Relaxed structures: Fm-3m Th(100) on Fm-3m Al(100)

5 cells of Th(100) on 8 of Al(100), with [031] along [001]; the film is strained by +0.2% and +0.2% in the plane and +0.6% along its normal. The learned potential PET-MAD placed the film on the substrate, for up to three pairs of terminations. DFT then relaxed up to 6 Å on each side of the interface, with the rest of the substrate held and the rest of the film rigid, and the same atoms of each slab alone.

The interface (Al48Th25), relaxed in r2SCAN+rVV10:
73
Lattice="5.6254 5.6254 0 -5.6254 5.6254 0 0 0 35.84" pbc="T T F"
Al 1.404 1.403 6.773
Al -1.409 4.216 6.773
Al 1.404 4.216 6.773
Al 4.217 4.216 6.773
Al -1.409 7.028 6.773
Al 1.404 7.028 6.773
Al 4.217 7.028 6.773
Al 1.404 9.841 6.773
Al -0.003 2.811 8.802
Al 2.81 2.811 8.802
Al -2.815 5.624 8.802
Al -0.002 5.624 8.802
Al 2.81 5.624 8.802
Al 5.623 5.624 8.802
Al -0.002 8.436 8.802
Al 2.81 8.436 8.802
Al -1.407 1.406 10.816
Al 1.406 1.406 10.816
Al -4.219 4.219 10.816
Al -1.407 4.219 10.816
Al 1.406 4.219 10.816
Al 4.219 4.219 10.816
Al -1.407 7.032 10.816
Al 1.406 7.032 10.816
Al 0 2.813 12.873
Al 2.801 2.829 12.895
Al -2.813 5.625 12.862
Al 0.017 5.637 12.895
Al 2.813 5.625 12.928
Al 5.609 5.613 12.895
Al 0 8.438 12.873
Al 2.824 8.421 12.895
Al 1.365 1.442 14.819
Al -1.365 4.183 14.819
Al -1.37 7.072 14.82
Al 1.371 9.803 14.818
Al 4.171 4.225 14.982
Al 1.414 4.266 14.982
Al 1.455 7.024 14.982
Al 4.212 6.983 14.982
Al -2.814 5.625 16.508
Al 0 2.814 16.839
Al 0.003 8.437 16.838
Al -2.714 2.915 16.981
Al -5.524 5.527 16.979
Al -0.103 5.723 16.985
Al -2.911 8.335 16.982
Al 2.813 5.625 17.152
Th -2.802 5.612 19.444
Th -0.832 1.371 19.553
Th 0.843 4.251 19.556
Th 1.446 7.598 19.555
Th -1.433 9.274 19.55
Th 1.738 2.228 22.127
Th -1.717 3.387 22.125
Th -0.572 6.71 22.128
Th 0.587 10.163 22.126
Th 2.821 5.621 22.193
Th -0.552 1.12 24.665
Th 0.573 4.495 24.665
Th -2.803 5.62 24.665
Th 1.698 7.87 24.665
Th -1.677 8.995 24.665
Th 1.694 2.251 27.014
Th -1.681 3.376 27.014
Th 2.819 5.626 27.014
Th -0.556 6.751 27.014
Th 0.569 10.126 27.014
Th -0.561 1.126 29.324
Th 0.564 4.501 29.324
Th -2.811 5.626 29.324
Th 1.689 7.876 29.324
Th -1.686 9.001 29.324

The strained slab of Fm-3m Th(100) alone (Th25), relaxed in r2SCAN+rVV10:
25
Lattice="5.6254 5.6254 0 -5.6254 5.6254 0 0 0 22.4" pbc="T T F"
Th -0.544 1.115 6.19
Th 0.581 4.491 6.19
Th -2.795 5.616 6.19
Th 1.706 7.866 6.19
Th -1.669 8.991 6.19
Th 1.706 2.24 8.596
Th -1.669 3.365 8.595
Th 2.831 5.616 8.595
Th -0.544 6.741 8.596
Th 0.581 10.116 8.595
Th -0.543 1.115 11.207
Th 0.582 4.49 11.207
Th -2.793 5.615 11.207
Th 1.707 7.865 11.207
Th -1.668 8.99 11.207
Th 1.704 2.245 13.556
Th -1.672 3.371 13.556
Th 2.829 5.621 13.556
Th -0.547 6.746 13.556
Th 0.578 10.121 13.556
Th -0.552 1.121 15.866
Th 0.573 4.496 15.866
Th -2.802 5.621 15.866
Th 1.699 7.871 15.866
Th -1.677 8.996 15.866
